Relaxed point defects in MgHgSeS (R3m)

Each is one defect in a periodic cell, named by the atoms that it adds and removes. Nearby atoms may have rearranged, and its site needn't be the most stable one. Unless it was free, the lattice is the bulk crystal's, which may come from another functional.

One interstitial S atom (Hg12Mg12S13Se12), loosely relaxed in r2SCAN+rVV10:
49
Lattice="-8.3446 2.4089 -6.807 -2.0862 -8.4311 -6.807 -10.4308 1.2044 6.807" pbc="T T T"
Hg -10.42 -3.644 -10.361
Se -8.229 -4.8 -9.497
Se -12.556 -4.836 -9.389
S -10.023 -5.83 -7.092
Mg -7.957 -4.617 -6.928
Mg -12.547 -4.879 -6.796
Mg -16.721 -4.812 -6.792
Mg -10.436 -1.219 -6.835
Mg -8.418 2.37 -6.709
S -14.691 -6.033 -6.196
S -6.108 -6.019 -6.194
S -16.653 -2.392 -6.25
S -12.511 -2.443 -6.226
S -8.275 -2.304 -6.231
S -10.502 1.167 -6.16
S -11.19 -6.444 -5.418
Hg -14.599 -5.985 -3.677
Hg -6.21 -5.974 -3.652
Hg -8.286 -2.454 -3.705
Hg -16.574 -2.369 -3.72
Hg -12.521 -2.391 -3.696
Hg -14.654 1.192 -3.724
Hg -4.126 -2.36 -3.639
Hg -10.498 1.19 -3.614
Hg -6.344 1.153 -3.582
Hg -10.442 -6.039 -2.894
Se -8.236 -7.289 -2.551
Se -14.567 -3.613 -2.568
Se -6.228 -3.594 -2.597
Se -2.084 -3.62 -2.591
Se -8.427 -0.08 -2.614
Se -16.704 0.006 -2.59
Se -12.594 -0.009 -2.583
Se -4.187 0.032 -2.59
Se -10.427 -3.505 -2.548
Mg -14.48 -3.605 0.008
Mg -10.429 -3.635 0.017
Mg -6.231 -3.596 -0.033
Mg -12.53 -0.001 -0.007
Mg -8.401 0.033 -0.023
Mg -4.186 0.014 -0.027
Mg -16.625 0.087 -0.017
S -10.479 -1.259 0.59
S -14.601 -1.201 0.617
S -6.29 -1.177 0.563
S -16.714 2.451 0.644
S -12.473 -4.858 0.664
Hg -10.42 -1.216 3.103
Se -10.593 1.107 4.356
